Relaxed point defects in C3H5NBr (P-1)

Each is one defect in a periodic cell, named by the atoms that it adds and removes. Nearby atoms may have rearranged, and its site needn't be the most stable one. Unless it was free, the lattice is the bulk crystal's, which may come from another functional.

One interstitial H atom (Br10C30H51N10, charge +1), loosely relaxed in r2SCAN+rVV10:
101
Lattice="-5.5683 -3.4384 -7.9494 -6.5475 -2.4802 7.7976 -10.1126 5.9933 -0.0891" pbc="T T T"
C -15 2.554 -6.868
H -10.599 -1.509 -6.477
N -8.912 -3.322 -5.567
N -14.275 2.6 -5.599
H -13.581 1.826 -5.507
H -13.807 3.528 -5.466
H -8.454 -2.388 -5.4
Br -12.486 -0.173 -5.165
Br -8.025 -0.24 -5.123
H -9.615 -3.421 -4.784
H -14.917 2.533 -4.789
H -16.732 1.315 -4.104
H -13.74 0.039 -3.357
H -9.472 0.09 -3.395
H -5.095 0.074 -3.434
Br -6.459 -3.375 -2.958
Br -10.882 -3.205 -2.984
H -6.44 -0.694 -2.852
Br -12.134 2.756 -2.945
H -10.647 -0.896 -2.776
H -6.413 0.97 -2.799
H -14.893 -1.001 -2.739
N -5.824 0.113 -2.675
H -15.137 0.689 -2.66
H -19.89 0.804 -2.72
H -10.856 0.797 -2.717
N -14.441 -0.064 -2.574
N -10.171 0.02 -2.614
H -4.111 -1.727 -1.773
H -8.547 -1.849 -1.686
H -9.703 4.137 -1.719
H -12.754 -1.874 -1.649
C -18.473 0.069 -1.364
C -5.199 0.094 -1.358
C -13.804 -0.036 -1.267
C -9.514 0.037 -1.311
C -17.571 -0.948 -1.082
C -4.325 -0.94 -1.054
C -8.68 -1.026 -0.99
C -9.867 4.94 -1.006
C -12.94 -1.069 -0.943
H -6.162 1.921 -0.752
H -13.7 -4.124 -0.732
H -14.769 1.795 -0.663
H -10.409 1.907 -0.728
H -9.313 -4.104 -0.635
C -12.998 -4.915 -0.477
C -18.714 1.106 -0.476
C -5.473 1.127 -0.477
C -14.078 1.002 -0.389
C -9.745 1.095 -0.445
C -16.895 -0.946 0.134
C -8.048 -1.029 0.249
C -3.709 -0.939 0.191
C -9.186 4.946 0.206
C -12.311 -1.06 0.294
H -16.192 -1.736 0.384
H -13.13 4.259 0.37
H -7.383 -1.84 0.534
H -8.477 4.162 0.457
H -11.622 -1.852 0.574
C -12.334 -4.897 0.746
C -18.036 1.117 0.737
C -9.108 1.084 0.792
C -4.846 1.129 0.762
C -13.461 1.01 0.856
C -17.154 0.085 1.025
C -8.272 0.025 1.121
C -3.979 0.095 1.075
C -12.589 -0.022 1.168
H -12.507 -4.095 1.457
H -18.201 1.917 1.453
H -9.241 1.907 1.489
H -13.676 1.801 1.57
N -16.499 0.1 2.327
H -15.808 -0.667 2.431
N -7.617 0.042 2.423
H -6.93 -0.734 2.525
H -2.654 -0.642 2.468
N -11.963 -0.031 2.485
H -16.03 1.022 2.493
H -11.361 -0.878 2.61
H -7.142 0.959 2.586
H -11.363 0.788 2.659
Br -15.762 3.297 2.658
Br -10.091 -2.725 2.802
Br -11.326 3.44 2.782
H -17.202 0.019 3.105
H -12.693 -0.002 3.244
H -8.316 -0.031 3.204
H -7.129 -2.442 4.499
H -12.989 3.527 4.511
Br -14.248 0.316 4.808
Br -9.76 0.297 4.938
H -8.3 -3.447 5.109
H -8.526 -1.758 5.17
H -14.105 2.539 5.188
N -7.834 -2.524 5.275
N -13.632 3.464 5.32
H -11.829 1.691 6.152
C -7.183 -2.505 6.577

One interstitial N atom (Br10C30H50N11, charge +1), loosely relaxed in r2SCAN+rVV10:
101
Lattice="-5.5683 -3.4384 -7.9494 -6.5475 -2.4802 7.7976 -10.1126 5.9933 -0.0891" pbc="T T T"
C -14.308 1.868 -7.625
H -13.577 1.102 -7.373
C -14.6 2.895 -6.621
H -10.513 -1.564 -6.316
H -6.22 -1.815 -5.913
N -8.82 -3.393 -5.454
H -8.378 -2.464 -5.267
N -14.256 2.502 -5.254
H -13.865 1.529 -5.249
Br -12.506 -0.237 -5.057
Br -8.047 -0.194 -5.112
H -13.517 3.085 -4.813
H -9.52 -3.503 -4.671
H -15.085 2.549 -4.599
H -14.116 -0.131 -3.584
H -9.541 0.065 -3.396
H -5.183 0.348 -3.234
Br -6.482 -3.152 -3.023
H -15.459 0.719 -2.968
Br -10.888 -3.235 -2.934
H -15.392 -0.957 -2.91
H -19.583 0.793 -2.877
Br -12.031 2.898 -2.895
H -10.701 -0.935 -2.76
H -6.22 -0.883 -2.755
N -14.833 -0.096 -2.807
H -10.914 0.758 -2.69
N -10.227 -0.014 -2.605
H -6.626 0.772 -2.555
N -5.859 0.066 -2.505
H -13.088 -1.85 -1.821
H -8.512 -1.834 -1.773
H -4.133 -1.766 -1.65
C -18.217 0.04 -1.503
C -14.169 -0.008 -1.508
C -9.537 -0.003 -1.32
C -13.283 -1.013 -1.153
C -5.187 0.061 -1.207
C -17.487 -1.073 -1.102
C -8.663 -1.045 -1.043
H -15.119 1.854 -1.003
H -8.866 -4.008 -0.919
C -4.309 -0.974 -0.928
C -18.38 1.143 -0.677
C -14.422 1.081 -0.692
H -10.441 1.841 -0.665
H -6.134 1.886 -0.566
H -13.906 -4.311 -0.365
C -9.761 1.029 -0.422
C -5.433 1.094 -0.316
C -12.988 -4.875 -0.217
C -12.633 -0.932 0.072
C -16.912 -1.083 0.166
C -7.974 -1.059 0.165
C -3.656 -0.988 0.299
H -7.266 -1.852 0.393
H -11.928 -1.703 0.367
H -16.327 -1.934 0.504
C -13.776 1.164 0.534
H -13.071 4.21 0.458
C -17.812 1.132 0.591
C -9.078 1.012 0.789
N -10.832 -4.151 0.865
C -12.896 0.154 0.897
C -4.776 1.083 0.91
C -12.23 -4.682 1.022
C -17.093 0.016 0.993
C -8.202 -0.026 1.062
C -3.909 0.039 1.196
H -13.961 2.002 1.201
H -17.913 1.981 1.259
H -9.22 1.816 1.505
N -12.248 0.27 2.196
Br -10.342 -2.948 2.327
H -11.484 -0.403 2.328
N -16.491 0.037 2.322
N -7.499 -0.021 2.34
H -11.846 1.236 2.322
H -6.774 -0.766 2.409
H -15.812 -0.742 2.454
H -7.079 0.914 2.536
H -16.017 0.953 2.5
Br -11.278 3.373 2.509
H -2.539 -0.706 2.576
Br -15.786 3.249 2.753
H -12.926 0.146 2.996
H -8.184 -0.177 3.119
H -17.211 -0.025 3.08
H -12.629 3.58 4.353
Br -9.917 -0.295 4.5
H -6.932 -2.372 4.744
Br -14.214 0.309 4.846
H -13.778 2.549 4.976
N -13.309 3.471 5.145
H -18.101 2.533 5.336
H -8.388 -1.797 5.378
N -7.619 -2.478 5.534
H -11.824 1.505 6.187
H -15.775 2.006 6.241
C -6.96 -2.304 6.816
C -15.976 2.789 6.971

One interstitial N atom (Br10C30H50N11, charge -3), loosely relaxed in r2SCAN+rVV10:
101
Lattice="-5.5683 -3.4384 -7.9494 -6.5475 -2.4802 7.7976 -10.1126 5.9933 -0.0891" pbc="T T T"
C -14.602 2.467 -7.095
H -10.467 -1.654 -6.263
N -14.84 2.028 -5.601
N -8.592 -3.351 -5.447
H -14.027 1.424 -5.398
H -15.716 1.526 -5.431
H -8.019 -2.486 -5.311
Br -7.894 -0.221 -5.117
Br -12.636 -0.461 -4.96
H -14.762 2.859 -5.007
H -9.317 -3.323 -4.682
H -14.154 0.05 -3.354
H -9.373 0.192 -3.429
H -4.912 0.116 -3.31
Br -10.817 -3.008 -3.062
Br -12.142 2.66 -3.077
H -10.599 -0.788 -2.893
Br -6.416 -3.051 -2.766
H -10.79 0.916 -2.805
H -6.061 -0.901 -2.665
N -10.114 0.121 -2.687
H -15.43 -0.684 -2.572
H -6.308 0.805 -2.621
H -19.805 0.991 -2.59
H -15.381 1.003 -2.627
N -5.606 0.039 -2.513
N -14.8 0.138 -2.531
H -9.935 3.929 -1.888
H -8.524 -1.784 -1.758
H -13.066 -1.718 -1.769
H -3.701 -1.618 -1.719
C -9.52 0.085 -1.358
C -14.042 0.136 -1.285
C -18.49 0.121 -1.242
C -4.94 0.073 -1.223
C -9.978 4.752 -1.179
C -17.57 -0.875 -1.079
C -8.701 -0.989 -1.043
C -13.177 -0.921 -1.041
C -3.957 -0.871 -0.971
H -13.381 -4.059 -0.947
C -12.777 -4.928 -0.689
H -10.419 1.941 -0.723
H -14.878 2 -0.612
C -9.782 1.103 -0.454
H -6.038 1.792 -0.517
H -9.316 -4.079 -0.413
C -14.192 1.186 -0.396
C -5.286 1.041 -0.29
C -18.976 0.983 -0.09
C -9.259 4.692 -0.01
C -16.774 -0.887 0.089
C -12.493 -0.971 0.166
C -8.109 -1.044 0.213
C -3.294 -0.853 0.248
H -8.578 3.862 0.174
H -16.086 -1.695 0.308
H -11.839 -1.807 0.396
H -12.614 4.427 0.366
C -12.054 -4.941 0.476
H -7.473 -1.888 0.472
C -17.741 1.289 0.722
C -9.187 1.046 0.801
C -13.502 1.141 0.804
C -16.906 0.228 0.926
N -19.785 0.303 0.861
C -4.641 1.04 0.939
H -12.032 -4.061 1.112
C -8.359 -0.024 1.12
C -12.685 0.054 1.081
C -3.662 0.09 1.193
H -9.356 1.842 1.52
H -13.615 1.94 1.528
H -17.842 2.046 1.493
N -16.193 0.211 2.218
H -15.488 -0.542 2.282
N -7.74 -0.055 2.433
N -12.035 -0.002 2.382
H -15.753 1.13 2.411
H -11.359 -0.807 2.467
H -7.013 -0.799 2.509
H -11.557 0.898 2.602
Br -15.591 3.501 2.62
Br -10.176 -2.612 2.747
H -2.445 -0.762 2.653
H -7.317 0.892 2.663
H -16.887 0.073 2.977
Br -11.587 3.151 2.978
H -8.458 -0.188 3.19
H -12.746 -0.096 3.158
H -7.168 -2.369 4.309
H -13.401 3.135 4.718
H -8.317 -3.419 4.86
Br -14.114 0.174 4.877
Br -9.772 0.29 4.969
N -7.842 -2.526 5.091
H -8.547 -1.768 5.062
N -13.85 3.492 5.574
H -14.667 2.887 5.792
H -11.902 1.773 6.129
C -7.184 -2.591 6.396

One interstitial N atom (Br10C30H50N11, charge +2, atomic moments summing to 0.7 μB), loosely relaxed in r2SCAN+rVV10:
101
Lattice="-5.5683 -3.4384 -7.9494 -6.5475 -2.4802 7.7976 -10.1126 5.9933 -0.0891" pbc="T T T"
C -14.294 1.877 -7.62
H -13.54 1.142 -7.338
C -14.627 2.923 -6.645
H -10.529 -1.556 -6.282
H -6.258 -1.713 -6.078
N -8.861 -3.407 -5.396
N -14.349 2.542 -5.261
H -8.44 -2.472 -5.177
H -13.983 1.562 -5.231
Br -8.024 -0.238 -5.078
Br -12.527 -0.192 -5.034
H -13.606 3.117 -4.813
H -9.566 -3.576 -4.646
H -15.197 2.614 -4.626
H -14.158 -0.06 -3.559
H -9.575 0.016 -3.386
H -5.204 0.32 -3.2
Br -6.535 -3.146 -3.012
H -15.449 -0.85 -2.874
H -19.54 0.71 -2.885
H -15.481 0.822 -2.939
Br -12.062 2.892 -2.938
N -14.868 -0.007 -2.78
Br -11.028 -3.314 -2.727
H -10.787 -0.901 -2.712
H -6.246 -0.901 -2.7
H -10.913 0.783 -2.691
N -10.258 -0.015 -2.59
N -5.877 0.048 -2.463
H -6.641 0.755 -2.515
H -13.156 -1.789 -1.812
H -8.544 -1.839 -1.758
H -4.131 -1.764 -1.612
C -18.174 -0.019 -1.504
C -14.196 0.072 -1.486
C -9.558 0.004 -1.309
C -5.198 0.055 -1.172
C -17.45 -1.134 -1.097
C -13.327 -0.951 -1.14
C -8.69 -1.042 -1.036
H -15.117 1.948 -0.971
H -8.812 -4.052 -0.942
C -4.31 -0.971 -0.89
C -18.339 1.093 -0.691
C -14.429 1.164 -0.667
H -10.457 1.857 -0.669
H -13.855 -4.342 -0.539
H -6.146 1.877 -0.532
C -12.918 -4.866 -0.353
C -9.774 1.048 -0.423
C -5.44 1.09 -0.281
C -12.663 -0.879 0.079
C -16.875 -1.131 0.171
C -7.999 -1.037 0.17
C -3.653 -0.981 0.337
H -7.292 -1.83 0.405
H -11.961 -1.656 0.365
H -16.292 -1.98 0.517
H -13.073 4.215 0.503
C -17.77 1.087 0.577
C -13.767 1.234 0.552
N -10.799 -4.158 0.813
C -9.082 1.046 0.783
C -12.228 -4.643 0.911
C -12.902 0.21 0.906
C -4.786 1.09 0.945
C -17.049 -0.023 0.988
C -8.205 0.007 1.059
C -3.922 0.045 1.235
H -17.868 1.945 1.237
H -13.929 2.074 1.222
H -9.217 1.857 1.493
N -12.232 0.316 2.196
Br -10.348 -2.923 2.269
H -11.472 -0.365 2.316
N -16.448 0.001 2.318
N -7.499 0.029 2.334
H -11.819 1.275 2.315
H -6.752 -0.69 2.388
H -15.773 -0.781 2.454
H -15.964 0.906 2.494
H -7.115 0.978 2.535
Br -11.232 3.437 2.471
H -2.56 -0.705 2.626
Br -15.766 3.29 2.794
H -12.901 0.191 3.001
H -8.175 -0.171 3.111
H -17.172 -0.056 3.071
H -12.565 3.552 4.35
Br -9.903 -0.508 4.424
H -6.874 -2.54 4.639
Br -14.223 0.304 4.835
H -13.696 2.476 4.951
N -13.248 3.411 5.135
H -8.334 -1.938 5.28
H -18.031 2.388 5.308
N -7.551 -2.602 5.465
H -11.789 1.439 6.199
H -15.684 1.937 6.25
C -6.879 -2.366 6.705
C -15.927 2.743 6.943

One interstitial N atom (Br10C30H50N11, charge -2, atomic moments summing to 0.6 μB), loosely relaxed in r2SCAN+rVV10:
101
Lattice="-5.5683 -3.4384 -7.9494 -6.5475 -2.4802 7.7976 -10.1126 5.9933 -0.0891" pbc="T T T"
C -14.693 2.429 -6.988
H -10.42 -1.58 -6.332
N -8.606 -3.323 -5.492
N -14.801 2.137 -5.478
H -8.075 -2.429 -5.351
H -13.965 1.562 -5.275
H -15.654 1.619 -5.216
Br -7.906 -0.192 -5.131
Br -12.559 -0.408 -5.028
H -14.728 3.004 -4.937
H -9.322 -3.332 -4.719
H -13.949 0.123 -3.37
H -9.374 0.202 -3.419
H -5.02 0.074 -3.318
Br -10.81 -3.043 -3.089
Br -12.151 2.693 -3.091
H -10.598 -0.787 -2.898
H -10.792 0.909 -2.792
Br -6.447 -3.126 -2.704
H -15.152 -0.784 -2.682
N -10.116 0.118 -2.679
H -19.778 1.019 -2.738
H -6.16 -0.925 -2.638
N -14.63 0.111 -2.565
H -6.404 0.782 -2.618
H -15.295 0.912 -2.641
N -5.702 0.015 -2.512
H -8.51 -1.78 -1.763
H -12.873 -1.703 -1.77
H -3.838 -1.678 -1.713
H -10.115 3.879 -1.71
C -18.484 0.143 -1.367
C -13.918 0.117 -1.295
C -9.526 0.074 -1.348
C -17.462 -0.742 -1.219
C -5.007 0.07 -1.237
C -8.694 -0.992 -1.04
C -13.041 -0.924 -1.033
C -4.052 -0.904 -0.98
C -10.074 4.738 -1.048
H -13.258 -3.984 -0.921
H -10.461 1.9 -0.687
C -12.692 -4.871 -0.645
H -6.037 1.844 -0.566
H -14.866 1.927 -0.616
H -9.558 -4.259 -0.414
C -14.159 1.135 -0.387
C -9.796 1.079 -0.432
C -5.308 1.074 -0.329
C -19.088 0.848 -0.194
C -16.729 -0.781 -0.007
H -15.966 -1.53 0.17
C -12.399 -0.968 0.2
C -8.089 -1.047 0.21
C -3.376 -0.878 0.232
C -9.443 4.641 0.17
H -11.723 -1.783 0.443
H -12.727 4.373 0.367
C -12.013 -4.901 0.547
H -7.437 -1.88 0.462
H -8.931 3.736 0.473
N -19.815 -0.055 0.657
C -9.196 1.021 0.82
C -13.5 1.094 0.833
C -17.983 1.182 0.77
C -17.013 0.216 0.922
C -4.635 1.085 0.887
C -12.651 0.034 1.125
C -8.341 -0.032 1.121
H -12.016 -4.041 1.208
C -3.69 0.105 1.157
H -9.378 1.801 1.552
H -18.195 1.898 1.555
H -13.67 1.876 1.567
N -16.31 0.198 2.216
H -15.612 -0.562 2.279
N -12.029 -0.009 2.439
N -7.701 -0.043 2.425
H -15.859 1.112 2.415
H -11.37 -0.821 2.542
H -6.988 -0.801 2.505
H -2.419 -0.707 2.591
H -11.532 0.881 2.645
H -7.253 0.897 2.623
Br -15.666 3.434 2.592
Br -10.179 -2.68 2.809
Br -11.51 3.192 2.88
H -17.007 0.066 2.978
H -12.759 -0.074 3.203
H -8.403 -0.142 3.2
H -7.128 -2.381 4.362
H -13.184 3.311 4.542
Br -14.17 0.228 4.885
H -8.306 -3.373 4.96
Br -9.711 0.305 4.979
H -8.478 -1.706 5.115
N -7.798 -2.489 5.156
H -14.497 2.829 5.443
N -13.745 3.54 5.381
H -11.651 2.007 5.926
C -7.118 -2.54 6.45

One interstitial Br atom (Br11C30H50N10, charge +1), loosely relaxed in r2SCAN+rVV10:
101
Lattice="-5.5683 -3.4384 -7.9494 -6.5475 -2.4802 7.7976 -10.1126 5.9933 -0.0891" pbc="T T T"
C -15.053 2.504 -6.827
H -10.415 -1.969 -6.04
N -14.435 2.492 -5.496
H -13.669 1.784 -5.43
H -8.154 -3.29 -5.281
Br -12.38 -0.156 -5.228
H -14.065 3.437 -5.242
H -15.127 2.236 -4.774
Br -7.224 -1.716 -4.022
H -13.707 0.031 -3.399
H -9.437 0.323 -3.382
Br -10.838 -3.169 -3.111
H -10.507 -0.863 -2.901
Br -12.18 2.735 -2.926
H -14.815 -1.049 -2.769
H -6.31 -0.118 -2.77
N -10.129 0.081 -2.655
H -15.144 0.608 -2.731
H -10.89 0.794 -2.725
N -14.398 -0.093 -2.616
N -5.607 0.596 -2.521
Br -16.504 2.614 -2.406
H -4.036 -1.446 -2.029
H -12.587 -1.779 -1.716
H -9.778 4.038 -1.652
H -8.677 -1.884 -1.606
C -18.587 0.054 -1.453
C -13.76 -0.02 -1.309
C -9.515 0.078 -1.325
C -17.633 -0.911 -1.164
C -4.203 -0.812 -1.163
C -5.012 0.31 -1.242
C -12.819 -0.992 -1.004
C -8.76 -1.024 -0.952
C -9.907 4.867 -0.964
H -13.47 -4.015 -0.863
H -10.331 1.994 -0.796
H -9.562 -4.194 -0.738
H -14.829 1.746 -0.674
C -12.861 -4.859 -0.553
C -18.93 1.054 -0.561
C -9.701 1.165 -0.488
C -14.097 0.987 -0.416
H -5.915 2.018 -0.275
C -5.273 1.147 -0.172
C -3.617 -1.114 0.053
C -16.999 -0.877 0.071
H -13.087 4.009 0.067
C -12.174 -0.949 0.228
H -16.264 -1.634 0.324
C -8.138 -1.033 0.292
C -9.297 4.854 0.285
H -11.434 -1.697 0.498
H -7.529 -1.877 0.604
H -8.667 4.024 0.589
C -12.24 -4.866 0.691
C -18.288 1.091 0.669
C -13.469 1.023 0.82
C -9.09 1.155 0.759
C -17.338 0.124 0.969
C -4.681 0.837 1.042
C -3.871 -0.285 1.127
C -12.52 0.056 1.117
C -8.311 0.065 1.12
H -12.321 -4.009 1.349
H -18.519 1.875 1.386
H -9.222 1.985 1.446
H -13.728 1.789 1.545
Br -14.599 -2.52 2.067
N -16.698 0.194 2.274
H -12.868 4.51 2.342
N -3.273 -0.578 2.409
H -15.952 -0.507 2.388
N -11.899 0.095 2.435
N -7.662 0.086 2.425
H -16.282 1.15 2.428
H -6.976 -0.689 2.527
H -11.239 -0.698 2.575
H -11.409 1.004 2.601
H -7.182 1.002 2.583
Br -15.877 3.278 2.575
Br -10.158 -2.726 2.854
Br -11.166 3.237 2.947
H -17.39 0.07 3.058
H -4 -0.547 3.165
H -8.355 0.011 3.211
H -12.647 0.063 3.171
H -12.888 3.487 4.443
H -7.08 -2.457 4.475
H -11.435 -1.932 4.513
Br -14.367 0.306 4.666
Br -9.667 0.266 5.028
H -14.125 2.543 5.009
H -14.296 4.245 5.041
H -8.253 -3.449 5.101
H -8.459 -1.759 5.161
N -13.635 3.451 5.178
N -7.773 -2.534 5.261
H -12.658 -0.97 5.251
H -11.802 1.765 6.057
C -7.121 -2.516 6.564

One interstitial Br atom (Br11C30H50N10, charge -1), loosely relaxed in r2SCAN+rVV10:
101
Lattice="-5.5683 -3.4384 -7.9494 -6.5475 -2.4802 7.7976 -10.1126 5.9933 -0.0891" pbc="T T T"
C -6.149 -2.654 -7.076
C -15.264 2.403 -6.959
H -6.329 -1.881 -6.335
H -10.6 -1.777 -6.195
N -14.391 2.609 -5.816
H -13.752 1.795 -5.668
N -8.808 -3.531 -5.39
Br -12.738 -0.163 -5.424
H -8.258 -2.662 -5.242
Br -7.954 -0.29 -5.006
H -14.932 2.768 -4.934
H -9.555 -3.502 -4.634
Br -11.241 -2.821 -3.513
H -13.832 0.057 -3.487
H -9.541 0.106 -3.484
H -5.025 0.13 -3.257
H -18.31 0.276 -3.302
Br -12.165 2.765 -3.181
Br -6.245 -3.113 -3.141
H -10.772 -0.843 -2.92
H -10.934 0.876 -2.862
H -15.034 -0.883 -2.825
H -15.177 0.819 -2.824
H -6.196 -0.904 -2.715
N -14.521 0.024 -2.691
N -10.274 0.081 -2.734
H -6.445 0.783 -2.563
N -5.751 0.014 -2.484
N -18.814 0.063 -2.414
H -19.537 0.799 -2.184
H -8.498 -1.662 -1.876
H -9.805 4.185 -1.94
H -3.997 -1.789 -1.66
H -12.976 -1.893 -1.644
C -13.884 0.052 -1.377
C -9.646 0.095 -1.427
C -17.912 -0.003 -1.27
C -5.126 -0.024 -1.179
C -10.051 4.902 -1.163
C -8.726 -0.9 -1.137
H -17.838 2.131 -1.145
C -13.132 -1.047 -0.981
C -4.219 -1.039 -0.906
H -14.667 1.996 -0.902
H -10.702 1.841 -0.755
C -17.525 -1.214 -0.724
C -17.576 1.202 -0.671
C -14.072 1.156 -0.561
C -9.984 1.067 -0.497
H -6.159 1.719 -0.469
Br -10.21 -3.712 -0.432
C -5.426 0.952 -0.24
C -8.137 -0.933 0.12
C -9.39 4.873 0.053
H -8.604 4.148 0.246
C -3.597 -1.081 0.336
C -12.547 -1.039 0.281
H -7.435 -1.717 0.385
C -16.871 -1.224 0.504
H -12.981 4.142 0.483
H -11.923 -1.875 0.588
C -16.98 1.196 0.571
C -13.505 1.154 0.709
C -9.392 1.042 0.757
H -16.562 -2.155 0.961
C -8.486 0.03 1.047
C -4.799 0.92 0.997
C -12.763 0.051 1.11
H -16.77 2.118 1.101
C -16.675 -0.018 1.156
C -3.893 -0.096 1.264
H -13.654 1.993 1.382
H -9.623 1.806 1.493
H -20.384 0.992 1.795
N -7.881 0.015 2.367
N -12.155 0.068 2.437
H -7.203 -0.756 2.487
N -16.17 0.012 2.52
H -11.467 -0.714 2.56
H -7.369 0.905 2.569
H -11.691 0.988 2.624
H -2.614 -0.918 2.686
H -15.523 -0.788 2.707
H -15.7 0.914 2.734
Br -11.41 3.244 2.812
Br -10.246 -2.576 2.9
Br -15.625 3.323 2.998
H -8.594 -0.053 3.134
H -16.972 -0.026 3.2
H -12.865 -0.016 3.203
H -7.25 -2.396 4.449
H -8.495 -3.387 4.906
Br -9.891 0.349 5.016
H -8.681 -1.71 5.07
Br -14.166 0.27 5.067
N -8.014 -2.499 5.166
H -13.714 2.589 5.371
C -7.425 -2.582 6.489
H -12.19 1.301 6.71
H -8.538 -0.901 7.241
C -7.795 -1.664 7.456

C in place of one H atom (Br10C31H49N10, charge +1), loosely relaxed in r2SCAN+rVV10:
100
Lattice="-5.5683 -3.4384 -7.9494 -6.5475 -2.4802 7.7976 -10.1126 5.9933 -0.0891" pbc="T T T"
C -15.017 2.515 -6.816
H -10.195 -1.545 -6.445
N -8.673 -3.543 -5.549
N -14.37 2.508 -5.51
H -7.969 -2.811 -5.388
H -13.678 1.734 -5.42
Br -12.307 -0.164 -5.254
H -13.9 3.426 -5.321
H -9.379 -3.446 -4.774
Br -7.61 0.108 -4.68
H -15.081 2.425 -4.746
H -13.916 0.107 -3.547
H -4.892 -0.176 -3.379
C -6.478 1.04 -3.334
H -9.73 0.128 -3.182
Br -10.836 -3.131 -3.078
Br -6.507 -3.071 -2.994
H -15.086 -0.919 -2.973
Br -12.035 2.763 -2.974
H -15.333 0.753 -2.895
H -9.512 -4.879 -2.794
N -14.63 0.004 -2.79
H -6.198 -0.945 -2.658
H -10.809 -0.967 -2.597
N -5.694 -0.005 -2.648
H -11.104 0.73 -2.471
N -10.386 -0.026 -2.403
Br -7.611 2.244 -2.319
H -13 -1.849 -1.838
H -4.156 -1.821 -1.735
H -8.527 -1.766 -1.64
H -9.867 4.048 -1.628
C -14.004 0.014 -1.472
C -18.444 0.185 -1.447
C -5.035 0.106 -1.327
C -17.526 -0.822 -1.183
C -13.16 -1.036 -1.137
C -9.672 -0.013 -1.129
C -4.253 -1.007 -1.022
C -8.714 -0.991 -0.902
H -14.916 1.862 -0.863
C -9.924 4.895 -0.949
H -13.483 -3.999 -0.804
H -9.346 -4.035 -0.677
H -5.725 2.05 -0.664
C -14.234 1.06 -0.591
C -12.869 -4.844 -0.504
C -18.741 1.178 -0.527
C -5.151 1.165 -0.441
H -10.699 1.741 -0.42
C -9.936 0.994 -0.216
C -16.882 -0.838 0.049
C -12.498 -1.024 0.081
C -3.59 -1.08 0.197
H -11.798 -1.816 0.338
H -16.144 -1.606 0.266
C -7.994 -0.967 0.289
C -9.281 4.871 0.283
H -13.089 4.051 0.352
H -7.243 -1.724 0.501
C -13.582 1.073 0.634
H -8.672 4.024 0.588
C -12.231 -4.859 0.732
C -18.092 1.164 0.701
C -4.502 1.087 0.786
C -12.682 0.049 0.968
C -17.181 0.155 0.968
C -9.216 1.022 0.971
C -3.743 -0.031 1.09
C -8.265 0.039 1.204
H -13.742 1.893 1.328
H -12.305 -4.016 1.411
H -18.293 1.936 1.439
H -9.415 1.788 1.714
H -11.158 -0.486 2.2
N -11.992 0.096 2.165
H -15.768 -0.508 2.332
N -16.523 0.184 2.267
H -16.119 1.146 2.439
H -2.58 -1.014 2.527
N -7.559 0.08 2.477
H -11.819 1.038 2.52
H -6.869 -0.686 2.576
H -7.08 1.004 2.605
Br -15.72 3.241 2.782
Br -11.356 3.339 2.777
Br -10.128 -2.806 2.862
H -17.211 0.031 3.053
H -8.243 0.02 3.276
H -12.394 -0.801 3.838
H -12.795 3.593 4.418
H -7.119 -2.419 4.513
Br -9.781 0.239 4.915
H -14.183 2.903 5.025
H -8.3 -3.399 5.132
H -8.497 -1.707 5.205
N -13.511 3.665 5.192
N -7.815 -2.489 5.298
H -11.723 1.865 6.017
C -7.145 -2.486 6.591

C in place of one H atom (Br10C31H49N10, charge -1), loosely relaxed in r2SCAN+rVV10:
100
Lattice="-5.5683 -3.4384 -7.9494 -6.5475 -2.4802 7.7976 -10.1126 5.9933 -0.0891" pbc="T T T"
C -15.084 2.593 -6.742
H -10.378 -1.555 -6.135
N -8.749 -3.519 -5.515
N -14.437 2.62 -5.443
H -8.214 -2.654 -5.29
H -13.743 1.856 -5.338
H -13.971 3.556 -5.282
Br -12.495 -0.182 -5.205
Br -8.047 -0.255 -4.908
H -9.433 -3.609 -4.722
H -15.145 2.553 -4.657
H -14.088 0.085 -3.623
H -9.607 -0.071 -3.307
Br -10.817 -3.334 -2.95
H -15.266 -0.872 -2.987
Br -6.432 -3.178 -2.928
H -15.433 0.82 -2.888
Br -12.01 2.763 -2.937
N -14.764 0.022 -2.825
H -6.498 0.129 -2.797
H -19.673 0.69 -2.784
H -10.775 -1.054 -2.657
H -10.971 0.643 -2.595
N -5.717 0.773 -2.564
N -10.293 -0.14 -2.51
Br -8.027 2.535 -2.407
H -13.088 -1.857 -1.997
H -4.229 -1.367 -1.893
H -8.357 -1.808 -1.799
C -14.061 0.003 -1.55
H -9.849 4.101 -1.541
C -18.329 -0.058 -1.37
C -13.207 -1.057 -1.274
C -9.586 -0.13 -1.237
C -5.139 0.477 -1.242
C -17.443 -1.081 -1.07
C -4.351 -0.659 -1.077
C -8.586 -1.07 -1.036
H -14.892 1.867 -0.881
C -9.954 4.943 -0.869
H -13.591 -3.991 -0.764
H -9.168 -4.207 -0.688
C -14.225 1.042 -0.645
C -12.963 -4.821 -0.455
C -18.587 0.995 -0.506
H -10.668 1.567 -0.482
H -5.967 2.254 -0.361
C -9.883 0.84 -0.294
C -5.34 1.384 -0.212
C -12.505 -1.085 -0.082
H -11.817 -1.899 0.132
C -7.86 -1.039 0.147
C -3.698 -0.867 0.142
C -16.788 -1.052 0.156
H -13.18 4.253 0.194
H -7.073 -1.766 0.332
H -16.088 -1.837 0.429
C -9.321 4.949 0.363
C -13.511 1.024 0.54
C -17.934 1.013 0.72
H -8.689 4.12 0.67
C -12.338 -4.816 0.788
C -12.632 -0.032 0.841
C -9.158 0.873 0.888
C -17.056 -0.014 1.034
C -4.691 1.173 1.003
C -8.162 -0.074 1.097
C -3.875 0.061 1.16
H -13.616 1.84 1.249
H -18.12 1.819 1.426
H -12.479 -3.983 1.471
H -9.379 1.617 1.646
N -11.917 -0.03 1.999
H -11.214 -0.751 2.134
N -16.395 0.019 2.335
H -6.744 -0.79 2.446
N -7.436 -0.022 2.354
H -11.718 0.872 2.424
H -2.537 -0.908 2.468
H -15.725 -0.772 2.458
H -15.905 0.933 2.47
H -6.974 0.903 2.483
Br -15.677 3.175 2.732
Br -11.425 3.265 2.678
Br -10.024 -2.8 2.797
H -17.1 -0.023 3.115
H -8.111 -0.079 3.172
H -12.669 -0.209 3.919
H -11.541 -1.941 4.515
H -12.769 3.351 4.476
H -7.044 -2.433 4.574
Br -9.5 0.212 4.755
C -12.584 -0.224 5.007
H -8.255 -3.405 5.14
H -8.448 -1.701 5.162
H -13.981 2.445 5.185
N -7.78 -2.491 5.319
N -13.447 3.329 5.286
H -11.756 1.513 6.184
C -7.179 -2.458 6.646
